Relaxed structures from a DFT study of a Si dangling bond (backed by two Si and one Ge, a centre of the Pb family) near the interface of SiO2 on Si0.75Ge0.25(001) strained to Si

They can include metastable forms and reference structures, such as a clean host or a free molecule. Learned potentials proposed many of the starting structures, and made any amorphous part.

A periodic cell (Ge40H11O138Si226, net moment 1 μB), relaxed in HSE06:
415
Lattice="10.8886 10.8886 0 -10.8886 10.8886 0 0.5327 0.1803 30.2467" pbc="T T T"
O -8.064 8.193 0.175
O 2.826 8.193 0.176
O -2.555 2.708 0.276
O -2.556 13.597 0.275
Si 1.669 7.098 0.612
Si -6.943 9.314 0.646
Si 3.946 9.315 0.646
Si -6.471 15.013 0.642
Si 4.417 15.013 0.642
Si 1.669 17.986 0.611
Si -9.597 12.156 0.719
Si 1.291 12.157 0.718
Si -3.422 7.374 0.785
Si -1.731 9.107 0.759
Si -3.632 12.451 0.776
Si 7.257 12.451 0.776
Si -3.422 18.262 0.785
Si -1.731 19.996 0.759
Si -1.439 3.777 0.855
Si -1.439 14.666 0.854
Si 2.832 5.421 1.861
Si 2.831 16.309 1.861
Si -2.561 5.518 1.99
Si -5.296 8.2 1.956
Si 0.102 8.201 1.978
Si 5.592 8.201 1.956
Si -8.06 10.916 1.986
Si 2.828 10.917 1.985
Si -2.561 16.407 1.99
Si 0.102 19.089 1.978
Si -2.586 10.848 2.105
Si 8.303 10.848 2.106
Si -5.204 13.652 2.058
Si 5.684 13.652 2.058
Si 0.066 2.606 2.183
Si 0.065 13.495 2.182
Si 1.519 4.067 3.319
Si -6.676 6.779 3.268
Si 4.213 6.78 3.269
Si -6.673 12.291 3.326
Si 4.215 12.291 3.326
Si 1.518 14.956 3.319
Si -3.889 4.143 3.403
Si -1.181 6.805 3.383
Si -9.411 9.545 3.352
Si -4.024 9.549 3.412
Si 1.477 9.546 3.353
Si 6.864 9.549 3.413
Si -3.889 15.032 3.403
Si -1.181 17.694 3.383
Si -1.265 12.171 3.52
Si 9.624 12.171 3.521
Si -8.012 8.168 4.665
Si -2.584 8.185 4.717
Si 2.877 8.169 4.665
Si -8.006 13.645 4.718
Si 2.882 13.645 4.718
Ge -5.347 16.337 4.747
Ge 5.541 16.337 4.747
Si -2.584 19.073 4.717
Si -2.573 2.753 4.783
Ge 0.154 5.408 4.757
Ge 0.131 10.821 4.84
Ge -5.372 10.913 4.785
Ge 5.516 10.913 4.785
Si -2.573 13.642 4.783
Ge 0.153 16.296 4.757
Ge 0.131 21.709 4.84
Ge -3.94 6.837 6.149
Ge 1.542 6.826 6.134
Si -6.724 9.502 6.135
Si 4.164 9.503 6.136
Ge -3.939 17.725 6.15
Ge 1.542 17.715 6.134
Si -1.216 4.059 6.172
Si -1.271 9.478 6.189
Ge -9.364 12.279 6.154
Ge -3.954 12.295 6.178
Ge 1.523 12.281 6.155
Ge 6.934 12.295 6.178
Si -1.217 14.947 6.173
Si -6.689 14.967 6.154
Si 4.198 14.968 6.154
Si -1.27 20.366 6.189
Si -2.574 5.425 7.517
Si 2.879 5.441 7.544
Si -5.342 8.197 7.528
Si 0.119 8.152 7.529
Si 5.546 8.197 7.527
Si -8.033 10.867 7.531
Si -2.589 10.882 7.546
Si 2.854 10.869 7.531
Si 8.3 10.881 7.546
Si -5.336 13.647 7.548
Si 5.552 13.648 7.548
Si -2.574 16.312 7.519
Si 2.878 16.33 7.544
Si 0.119 19.04 7.529
Si 0.128 2.726 7.556
Si 0.128 13.616 7.558
Si 1.521 4.064 8.889
Si -1.235 6.792 8.874
Si 4.207 6.833 8.905
Si -3.965 9.532 8.891
Si 1.485 9.509 8.879
Si 6.922 9.531 8.89
Si -6.698 12.269 8.864
Si -1.25 12.261 8.912
Si 4.188 12.272 8.864
Si 9.639 12.26 8.91
Si -3.929 14.967 8.893
Si 1.52 14.954 8.89
Si 6.958 14.969 8.891
Si -1.235 17.68 8.876
Si 4.206 17.722 8.906
Si 1.487 20.396 8.879
Si -2.591 8.158 10.217
Si -2.591 19.046 10.217
Ge 0.122 5.406 10.262
Si 2.849 8.197 10.274
Ge -5.355 10.914 10.266
Ge 0.113 10.859 10.282
Ge 5.531 10.914 10.262
Si -8.003 13.62 10.265
Si -2.588 13.632 10.294
Si 2.885 13.623 10.267
Si 8.3 13.632 10.29
Ge -5.307 16.328 10.279
Ge 0.122 16.296 10.267
Ge 5.582 16.33 10.279
Si 2.849 19.085 10.277
Ge 0.115 21.747 10.28
Si -1.285 9.473 11.631
Si 9.604 9.472 11.629
Si -1.231 4.065 11.689
Ge -3.911 6.829 11.692
Ge 1.515 6.788 11.675
Si -6.723 9.57 11.67
Si 4.164 9.571 11.667
Ge -9.353 12.253 11.67
Ge -3.992 12.303 11.71
Ge 1.535 12.254 11.672
Ge 6.892 12.305 11.703
Si -6.662 14.951 11.674
Si -1.231 14.954 11.693
Si 4.224 14.957 11.677
Ge -3.912 17.717 11.692
Ge 1.514 17.679 11.68
Si 0.148 2.716 13.03
Si 0.048 8.109 13.003
Si -5.339 8.238 12.986
Si 5.547 8.238 12.984
Si -2.649 10.816 12.984
Si 8.235 10.818 12.972
Si 0.15 13.606 13.034
Si 0.045 19 13.009
Si -2.552 5.426 13.086
Si 2.919 5.417 13.054
Si -8.028 10.9 13.126
Si 2.861 10.899 13.126
Si -2.553 16.315 13.089
Si 2.92 16.311 13.063
Si -5.358 13.674 13.16
Si 5.53 13.676 13.156
Si -1.265 12.175 14.243
Si 9.612 12.177 14.233
Si 1.426 9.432 14.308
Si 1.424 20.325 14.312
Si 1.555 4.045 14.388
Si 4.263 6.88 14.35
Si -4.01 9.524 14.412
Si 6.879 9.527 14.403
Si 1.556 14.935 14.393
Si 4.263 17.776 14.359
Si -1.248 6.802 14.482
Si 4.175 12.311 14.547
Si -3.912 15.021 14.493
Si 6.975 15.023 14.489
Si -1.252 17.691 14.488
Si -6.714 12.307 14.551
Si 0.019 10.751 15.587
Si 10.896 10.759 15.578
Si 2.81 8.154 15.693
Si -2.509 13.533 15.68
Si 8.375 13.535 15.675
Si 2.807 19.046 15.696
Ge 0.207 5.411 15.784
Ge -5.118 5.749 15.832
Ge 5.767 5.749 15.83
Si -2.632 8.212 15.794
Si 8.249 8.219 15.795
Ge 0.203 16.295 15.79
Si 3.01 2.968 15.936
Ge -5.309 10.915 15.888
Ge 5.577 10.92 15.887
Si 3.015 13.857 15.939
O 1.059 0.89 16.31
O 1.084 11.746 16.332
Si -0.818 3.626 16.948
Si -0.807 14.5 16.954
Si 4.199 4.603 17.064
Si 1.811 6.571 17.104
Si -6.926 9.614 17.086
Si 3.967 9.61 17.059
Si -1.481 9.752 17.072
Si 9.404 9.759 17.07
Si -3.59 12.053 17.129
Si 7.296 12.058 17.129
Si 4.202 15.495 17.067
Si 1.807 17.46 17.103
Si 0.797 2.02 17.439
O 2.305 2.631 17.436
Si 0.813 12.892 17.445
O 2.316 13.514 17.438
Ge -3.957 7.181 17.502
Ge 6.914 7.192 17.499
O 3.019 5.601 17.631
O -2.52 10.908 17.623
O 8.365 10.914 17.624
O 3.02 16.494 17.631
H -7.859 10.544 17.776
H -1.268 4.013 18.296
O -5.872 14.869 18.326
H -1.248 14.879 18.308
O 5.019 14.877 18.329
O 1.09 7.211 18.412
O -0.902 8.961 18.385
O -4.082 12.916 18.422
O 6.803 12.919 18.423
O 1.087 18.103 18.411
O -0.902 19.856 18.382
Si -5.553 8.574 18.616
Si 5.312 8.596 18.623
O 0.295 1.256 18.772
O 0.305 12.142 18.782
O -3.347 4.483 19.15
Si -0.261 7.681 19.15
Si -4.573 14.304 19.089
Si 6.314 14.305 19.094
O -3.35 15.375 19.137
Si -0.266 18.573 19.145
O -1.303 6.429 19.194
O -1.311 17.323 19.181
Si -2.88 6.032 19.384
Si -2.887 16.924 19.379
O -4.961 9.866 19.456
O 5.931 9.872 19.464
O -6.133 7.55 19.767
O 4.735 7.566 19.767
Si 0.024 1.27 20.359
Si 0.027 12.157 20.367
O 0.159 8.169 20.631
O -5.054 14.008 20.585
O 5.83 14.007 20.589
O 0.151 19.056 20.628
O -1.56 12.096 20.736
O 9.328 12.103 20.737
O 0.668 2.632 20.905
O 0.661 13.522 20.915
O -3.139 6.33 20.971
Si -5.253 10.426 20.951
Si 5.635 10.432 20.959
O -10.196 10.804 20.958
O 0.696 10.805 20.971
O -6.245 11.694 21.008
O 4.638 11.695 21.016
O -3.14 17.215 20.968
O -7.635 13.878 21.238
O 3.249 13.88 21.244
Si -6.319 7.69 21.374
Si 4.564 7.696 21.377
Si -6.178 13.249 21.452
Si 4.705 13.251 21.457
O 1.595 4.988 21.65
Si 0.04 9.46 21.593
O -3.853 10.91 21.565
O 7.034 10.921 21.571
Si 0.036 20.351 21.587
O 3.046 7.286 21.739
O 1.59 15.878 21.651
O 3.049 18.17 21.729
Si 1.783 3.369 21.799
O -5.959 9.221 21.779
O 4.932 9.224 21.787
O -1.54 9.726 21.838
O 9.345 9.732 21.833
Si -2.299 11.153 21.84
Si 8.59 11.161 21.841
Si 1.778 14.259 21.805
O -5.351 6.708 22.202
O 5.536 6.708 22.193
Si -3.862 6.128 22.411
Si -3.864 17.017 22.408
Si 2.332 6.097 22.566
Si 2.333 16.987 22.563
O -3.91 4.572 22.873
O -3.913 15.462 22.872
O 0.772 9.178 22.994
O -5.677 13.432 22.98
O 5.209 13.435 22.984
O 0.769 20.072 22.988
O 1.528 2.836 23.298
O -2.154 11.838 23.286
O 8.738 11.842 23.289
O 1.525 13.731 23.305
O 3.473 5.274 23.362
O 3.471 16.164 23.361
O -3.157 6.971 23.601
O -3.161 17.861 23.598
O 1.337 6.721 23.666
O 1.342 17.617 23.662
Si -4.69 14.399 23.825
Si 6.199 14.4 23.827
H 1.966 3.251 24.045
H 1.965 14.147 24.051
Si 0.665 8.093 24.18
Si 0.664 18.987 24.175
O -0.863 7.779 24.509
O -0.864 18.667 24.501
Si -2.802 12.105 24.731
Si 8.087 12.106 24.733
O -3.684 13.457 24.66
O 7.204 13.458 24.663
Si 3.919 5.127 24.895
Si -2.297 7.239 24.944
O -5.562 15.24 24.897
O 5.328 15.245 24.898
Si 3.918 16.017 24.894
Si -2.297 18.128 24.939
O -3.708 10.82 25.167
O 7.181 10.82 25.166
O 1.376 8.665 25.492
O 1.371 19.561 25.488
O 2.737 4.225 25.552
O 4.06 6.575 25.576
O 2.739 15.114 25.552
O 4.058 17.466 25.574
O -1.572 12.349 25.748
O -2.146 5.841 25.76
O 9.315 12.35 25.752
O -2.146 16.73 25.756
O -2.941 8.384 25.901
O 7.95 8.385 25.898
O -5.453 8.838 25.969
O 5.438 8.837 25.968
H -8.047 10.63 26.116
H 2.843 10.627 26.113
Si -4.012 9.571 26.163
Si 6.878 9.571 26.162
O 0.758 2.699 26.401
O 0.76 13.587 26.4
Si -6.35 7.671 26.665
Si 4.541 7.67 26.666
Si -8.744 9.462 26.664
Si 2.147 9.46 26.665
Si -0.736 2.25 26.876
Si 2.031 3.582 26.853
Si -0.735 13.137 26.873
Si 2.032 14.469 26.853
O -1.527 3.629 27.22
Si -1.912 5.208 27.23
O -1.526 14.517 27.216
Si -1.911 16.096 27.227
O -7.653 8.409 27.28
O 3.24 8.409 27.283
O -7.766 13.532 27.578
O 3.123 13.531 27.578
O -3.974 10.2 27.662
O 6.916 10.199 27.661
O -5.584 15.052 27.665
O 5.304 15.052 27.665
O 1.619 4.79 27.829
O -5.499 6.845 27.779
O 5.393 6.844 27.78
O 1.085 9.968 27.777
O 1.62 15.677 27.83
O 1.083 20.858 27.777
O -0.703 6.042 27.943
O -0.702 16.93 27.939
O -5.526 12.351 28.001
O 5.364 12.351 28.001
O -3.284 5.386 28.056
O -0.546 12.082 28.095
O 10.342 12.084 28.098
O -3.282 16.274 28.054
Si -6.32 13.731 28.263
Si 4.569 13.73 28.263
Si -4.861 16.349 28.339
Si 6.025 16.35 28.339
Si -4.736 11.137 28.738
Si 6.154 11.136 28.737
Si 0.58 5.543 28.803
Si 0.131 10.779 28.799
Si 11.019 10.78 28.8
Si 0.58 16.431 28.802
O -0.965 9.757 29.427
O 9.923 9.758 29.428
O 1.392 6.735 29.529
O 1.392 17.623 29.527
H -3.169 7.313 29.599
O -5.778 10.21 29.561
O 5.112 10.209 29.561
H -3.169 18.201 29.599
O -3.666 11.839 29.714
O 7.224 11.838 29.714
O -6.484 14.043 29.844
O 4.405 14.042 29.843
O 0.023 4.477 29.869
O 0.021 15.366 29.868
O -5.106 16.262 29.944
O 5.78 16.263 29.944
H 2.382 2.39 29.995
H 2.382 13.279 29.995
O -9.927 11.249 30.098
O 0.96 11.25 30.098

A periodic cell (Ge40H11O138Si226, charge -1), relaxed in HSE06:
415
Lattice="10.8886 10.8886 0 -10.8886 10.8886 0 0.5327 0.1803 30.2467" pbc="T T T"
O -8.063 8.193 0.173
O 2.826 8.193 0.175
O -2.555 2.709 0.275
O -2.557 13.597 0.275
Si 1.669 7.098 0.613
Si -6.943 9.314 0.647
Si 3.946 9.314 0.647
Si -6.47 15.013 0.642
Si 4.417 15.014 0.64
Si 1.668 17.986 0.611
Si -9.596 12.157 0.718
Si 1.292 12.158 0.718
Si -3.421 7.374 0.786
Si -1.73 9.109 0.759
Si -3.633 12.451 0.776
Si 7.256 12.452 0.776
Si -3.421 18.264 0.787
Si -1.73 19.998 0.761
Si -1.439 3.777 0.856
Si -1.441 14.667 0.854
Si 2.833 5.421 1.862
Si 2.832 16.309 1.861
Si -2.56 5.518 1.992
Si -5.296 8.2 1.958
Si 0.103 8.201 1.979
Si 5.592 8.201 1.958
Si -8.061 10.915 1.987
Si 2.828 10.917 1.986
Si -2.562 16.407 1.993
Si 0.103 19.089 1.98
Si -2.586 10.849 2.107
Si 8.302 10.849 2.108
Si -5.205 13.652 2.059
Si 5.684 13.653 2.058
Si 0.065 2.605 2.183
Si 0.064 13.496 2.182
Si 1.519 4.066 3.321
Si -6.676 6.779 3.272
Si 4.213 6.78 3.272
Si -6.673 12.29 3.329
Si 4.216 12.292 3.328
Si 1.518 14.956 3.321
Si -3.889 4.143 3.405
Si -1.181 6.805 3.386
Si -9.411 9.544 3.356
Si -4.024 9.549 3.415
Si 1.478 9.546 3.355
Si 6.865 9.549 3.416
Si -3.889 15.032 3.406
Si -1.181 17.694 3.387
Si -1.265 12.172 3.522
Si 9.623 12.171 3.524
Si -8.011 8.168 4.67
Si -2.584 8.185 4.72
Si 2.878 8.169 4.669
Si -8.006 13.645 4.722
Si 2.882 13.644 4.721
Si -2.584 19.073 4.721
Si -2.573 2.753 4.787
Ge 0.155 5.408 4.761
Ge 0.132 10.822 4.843
Ge -5.372 10.913 4.79
Ge 5.516 10.913 4.789
Si -2.572 13.642 4.787
Ge -5.347 16.337 4.751
Ge 0.154 16.296 4.761
Ge 5.541 16.336 4.751
Ge 0.13 21.709 4.844
Ge 1.543 6.827 6.139
Si -6.723 9.502 6.142
Si 4.165 9.503 6.141
Ge 1.543 17.714 6.14
Si -1.216 4.059 6.176
Ge -3.938 6.836 6.154
Si -1.269 9.478 6.193
Ge -9.366 12.28 6.159
Ge -3.953 12.295 6.183
Ge 1.524 12.28 6.159
Ge 6.935 12.294 6.183
Si -1.216 14.947 6.177
Si -6.69 14.968 6.159
Si 4.199 14.966 6.158
Ge -3.939 17.726 6.155
Si -1.271 20.366 6.194
Si -2.574 5.423 7.524
Si -5.341 8.196 7.534
Si 0.121 8.153 7.535
Si 5.547 8.198 7.534
Si -8.035 10.867 7.535
Si 2.855 10.868 7.537
Si -2.574 16.313 7.524
Si 0.119 19.04 7.535
Si 0.128 2.727 7.563
Si 2.88 5.442 7.55
Si -2.586 10.881 7.551
Si 8.299 10.88 7.552
Si -5.336 13.648 7.553
Si 0.129 13.615 7.563
Si 5.552 13.646 7.554
Si 2.879 16.327 7.55
Si 1.521 4.067 8.895
Si -1.233 6.791 8.88
Si 4.208 6.835 8.914
Si -3.962 9.53 8.897
Si 1.488 9.508 8.888
Si 6.922 9.532 8.9
Si -6.702 12.271 8.867
Si -1.247 12.259 8.918
Si 4.19 12.268 8.873
Si 9.638 12.261 8.917
Si -3.93 14.97 8.899
Si 1.522 14.95 8.898
Si 6.959 14.966 8.898
Si -1.235 17.68 8.882
Si 4.208 17.719 8.912
Si 1.484 20.397 8.886
Si -2.584 8.158 10.226
Si -2.592 19.045 10.226
Ge 0.126 5.411 10.273
Si 2.854 8.2 10.287
Ge -5.358 10.913 10.265
Ge 0.119 10.86 10.292
Ge 5.53 10.911 10.276
Si -8.002 13.625 10.273
Si -2.587 13.632 10.296
Si 2.886 13.618 10.278
Si 8.298 13.629 10.299
Ge -5.304 16.332 10.288
Ge 0.122 16.293 10.271
Ge 5.581 16.325 10.289
Si 2.849 19.083 10.28
Ge 0.111 21.747 10.29
Si -1.276 9.47 11.643
Si 9.595 9.477 11.642
Si -1.23 4.066 11.692
Ge -3.908 6.827 11.696
Ge 1.518 6.794 11.689
Si -6.723 9.569 11.671
Si 4.168 9.568 11.69
Ge 1.546 12.244 11.688
Ge -9.354 12.256 11.674
Ge -3.999 12.305 11.707
Ge 6.892 12.302 11.717
Si 4.228 14.948 11.689
Si -6.667 14.962 11.685
Si -1.229 14.95 11.699
Ge -3.914 17.723 11.706
Ge 1.514 17.678 11.685
Si 0.147 2.719 13.036
Si 0.068 8.124 13.027
Si -5.338 8.236 12.989
Si 5.552 8.236 13.012
Si -2.659 10.815 12.974
Si 8.218 10.808 12.997
Si 0.152 13.598 13.037
Si 0.043 18.999 13.009
Si -2.548 5.427 13.091
Si 2.929 5.436 13.075
Si -8.027 10.9 13.127
Si -2.551 16.313 13.092
Si 2.917 16.306 13.066
Si 2.866 10.893 13.157
Si -5.357 13.679 13.16
Si 5.524 13.661 13.177
Si -1.272 12.161 14.234
Si 9.607 12.179 14.234
Si 1.422 20.327 14.311
Si 1.556 4.053 14.387
Si 4.252 6.904 14.392
Si 1.47 9.404 14.361
Si -4.008 9.524 14.413
Si 6.855 9.54 14.45
Si 1.562 14.924 14.399
Si 4.263 17.773 14.36
Si -1.237 6.801 14.482
Si -6.713 12.31 14.549
Si -3.912 15.022 14.498
Si 6.98 15.016 14.488
Si -1.253 17.695 14.49
Si 4.2 12.277 14.591
Si 0.031 10.753 15.576
Si 10.889 10.757 15.576
Si -2.502 13.532 15.672
Si 8.365 13.523 15.685
Si 2.807 19.048 15.694
Ge 0.226 5.427 15.793
Ge -5.116 5.742 15.828
Ge 5.78 5.757 15.835
Si -2.618 8.218 15.791
Si 2.912 8.237 15.798
Si 8.239 8.207 15.801
Ge 0.206 16.299 15.781
Si 3.012 2.974 15.931
Ge -5.304 10.92 15.888
Si 3.016 13.838 15.947
Ge 5.5 10.833 15.991
O 1.056 0.883 16.309
O 1.033 11.844 16.268
Si -0.817 3.632 16.938
Si -0.824 14.528 16.958
Si 4.207 4.607 17.058
Si 1.847 6.606 17.096
Si -6.923 9.615 17.082
Si -1.464 9.761 17.072
Si 9.396 9.754 17.064
Si 7.261 12.03 17.121
Si -3.579 12.058 17.128
Si 4.201 15.486 17.063
Si 1.809 17.458 17.099
Si 3.689 9.862 17.301
Si 0.797 2.024 17.43
O 2.307 2.627 17.427
Si 0.792 12.926 17.443
O 2.296 13.541 17.449
Ge -3.951 7.182 17.492
Ge 6.878 7.227 17.513
O 3.02 5.59 17.629
O -2.515 10.908 17.623
O 8.37 10.917 17.616
O 3.026 16.498 17.625
H -7.854 10.543 17.778
H -1.257 4.01 18.293
O -5.877 14.851 18.32
H -1.296 14.927 18.294
O 5.022 14.883 18.331
O 1.092 7.195 18.416
O -0.901 8.958 18.387
O -4.065 12.921 18.423
O 6.81 12.919 18.419
O 1.089 18.098 18.409
O -0.887 19.868 18.378
Si 5.219 8.653 18.541
Si -5.548 8.571 18.609
O 0.305 1.265 18.771
O 0.281 12.137 18.759
O -3.344 4.483 19.147
Si -0.253 7.676 19.144
Si -4.572 14.308 19.084
Si 6.319 14.301 19.086
O -3.363 15.39 19.143
Si -0.266 18.576 19.136
O -1.302 6.428 19.195
O -1.315 17.334 19.173
Si -2.878 6.031 19.376
O 5.95 9.858 19.437
Si -2.9 16.947 19.366
O -4.959 9.864 19.455
O 4.714 7.584 19.719
O -6.126 7.548 19.765
Si 0.023 12.153 20.346
Si 0.025 1.271 20.354
O 0.156 8.161 20.632
O -5.054 14.001 20.581
O 5.836 14.012 20.586
O 0.158 19.056 20.623
O -1.562 12.099 20.733
O 9.329 12.1 20.731
O 0.661 2.632 20.915
Si -5.254 10.425 20.948
Si 5.64 10.419 20.919
O 0.667 13.515 20.893
O -3.143 6.332 20.965
O -10.194 10.806 20.957
O 0.689 10.803 20.957
O -6.249 11.69 21.008
O 4.649 11.691 21
O -3.12 17.221 20.97
O -7.638 13.875 21.234
O 3.255 13.873 21.241
Si 4.559 7.701 21.322
Si -6.317 7.688 21.37
Si -6.18 13.247 21.444
Si 4.714 13.241 21.443
O 1.595 4.988 21.648
Si 0.038 9.459 21.581
O -3.855 10.912 21.566
O 7.033 10.913 21.556
O 1.594 15.871 21.636
Si 0.038 20.35 21.579
O 3.045 7.289 21.717
O 3.051 18.167 21.724
Si 1.782 3.37 21.797
O -5.959 9.219 21.778
O 4.933 9.22 21.761
O -1.543 9.726 21.83
O 9.348 9.729 21.831
Si -2.299 11.154 21.832
Si 8.585 11.154 21.827
Si 1.781 14.251 21.787
O 5.525 6.701 22.144
O -5.351 6.708 22.206
Si -3.861 6.129 22.404
Si -3.878 17.023 22.387
Si 2.338 6.106 22.55
Si 2.33 16.981 22.549
O -3.908 4.574 22.872
O -3.924 15.468 22.863
O 0.765 9.187 22.988
O -5.683 13.431 22.976
O 5.212 13.43 22.975
O 0.77 20.069 22.984
O 1.534 2.842 23.3
O -2.154 11.834 23.283
O 8.732 11.836 23.278
O 1.516 13.728 23.289
O 3.475 5.283 23.356
O 3.466 16.159 23.355
O -3.153 6.971 23.595
O 1.335 17.608 23.647
O -3.198 17.862 23.601
O 1.344 6.729 23.654
Si -4.695 14.403 23.813
Si 6.198 14.397 23.816
H 1.973 3.266 24.041
H 1.966 14.14 24.031
Si 0.668 8.099 24.168
Si 0.651 18.976 24.159
O -0.857 7.778 24.51
O -0.88 18.655 24.469
O -3.685 13.462 24.649
Si -2.805 12.109 24.723
Si 8.087 12.107 24.721
O 7.205 13.459 24.657
Si 3.919 5.132 24.886
Si -2.295 7.242 24.936
O -5.566 15.238 24.894
O 5.325 15.239 24.89
Si 3.918 16.015 24.884
Si -2.313 18.127 24.925
O -3.712 10.826 25.167
O 7.183 10.823 25.168
O 2.736 4.233 25.549
O 1.379 8.671 25.483
O 1.344 19.536 25.488
O 4.064 6.577 25.575
O 2.739 15.117 25.552
O 4.064 17.465 25.563
O -1.577 12.354 25.744
O 9.318 12.354 25.739
O -2.146 5.845 25.758
O -2.151 16.733 25.751
O -2.941 8.388 25.892
O 7.953 8.387 25.894
O -5.454 8.841 25.968
O 5.44 8.84 25.971
H -8.068 10.612 26.084
H 2.844 10.631 26.115
Si -4.012 9.574 26.158
Si 6.881 9.573 26.159
O 0.76 2.702 26.399
O 0.759 13.588 26.397
Si -8.759 9.448 26.648
Si -6.352 7.669 26.656
Si 4.542 7.671 26.664
Si 2.147 9.461 26.659
Si 2.032 3.586 26.849
Si 2.032 14.47 26.85
Si -0.736 2.25 26.867
Si -0.737 13.14 26.868
O -1.528 3.629 27.214
Si -1.912 5.209 27.226
O -1.526 14.521 27.211
Si -1.911 16.1 27.22
O -7.66 8.404 27.266
O 3.239 8.411 27.279
O -7.763 13.537 27.573
O 3.123 13.53 27.575
O -3.974 10.199 27.66
O 6.919 10.199 27.661
O -5.578 15.052 27.663
O 5.304 15.051 27.661
O 1.62 4.791 27.829
O -5.503 6.844 27.774
O 5.392 6.846 27.781
O 1.081 9.968 27.771
O 1.619 15.675 27.83
O 1.079 20.854 27.769
O -0.704 6.041 27.942
O -0.7 16.932 27.932
O 5.363 12.35 28
O -5.526 12.351 28
O -3.285 5.387 28.051
O -0.549 12.083 28.089
O 10.34 12.081 28.088
O -3.28 16.278 28.052
Si -6.317 13.733 28.26
Si 4.569 13.73 28.26
Si 6.024 16.35 28.334
Si -4.859 16.351 28.338
Si -4.736 11.136 28.737
Si 6.155 11.136 28.737
Si 0.579 5.542 28.803
Si 0.131 10.781 28.795
Si 11.02 10.78 28.793
Si 0.578 16.431 28.799
O -0.964 9.76 29.427
O 9.925 9.761 29.429
O 1.391 6.734 29.529
O 1.392 17.622 29.527
H -3.168 7.312 29.6
O -5.777 10.209 29.561
O 5.114 10.208 29.56
H -3.167 18.202 29.6
O -3.666 11.839 29.713
O 7.224 11.84 29.713
O -6.482 14.045 29.84
O 4.406 14.043 29.84
O 0.022 4.476 29.868
O 0.015 15.369 29.865
O -5.104 16.262 29.943
O 5.779 16.264 29.94
H 2.386 2.395 30.002
H 2.384 13.283 29.999
O -9.921 11.255 30.085
O 0.964 11.255 30.089
